Relaxed structures from a DFT study of anatase TiO2; (112) film at -0.5% biaxial strain

They can include metastable forms, forms that only their symmetry keeps from distorting, and reference structures, such as a clean host or a free molecule. Many lattices were held, and may come from another functional. Learned potentials proposed many of the starting structures, and made any amorphous part.

A crystal, started in the anatase structure (TiO2), relaxed in PBEsol while clamped as a (112) film:
{"group": "C2/c", "cell": {"a": 5.35, "b": 5.305, "c": 5.443, "beta": 118.93}, "sites": [["O", "8f", 0.2085, 0.1232, 0.1657], ["Ti", "4e", 0, 0.1272, 0.75]]}

A crystal, started in the anatase structure (TiO2), relaxed in r2SCAN+rVV10 while clamped as a (112) film:
{"group": "C2/c", "cell": {"a": 5.357, "b": 5.312, "c": 5.434, "beta": 119.02}, "sites": [["O", "8f", 0.2089, 0.1234, 0.1667], ["Ti", "4e", 0, 0.1272, 0.75]]}

A crystal, started in the anatase structure (TiO2), relaxed in LDA while clamped as a (112) film:
{"group": "C2/c", "cell": {"a": 5.312, "b": 5.266, "c": 5.393, "beta": 118.98}, "sites": [["O", "8f", 0.209, 0.1231, 0.1666], ["Ti", "4e", 0, 0.1272, 0.75]]}
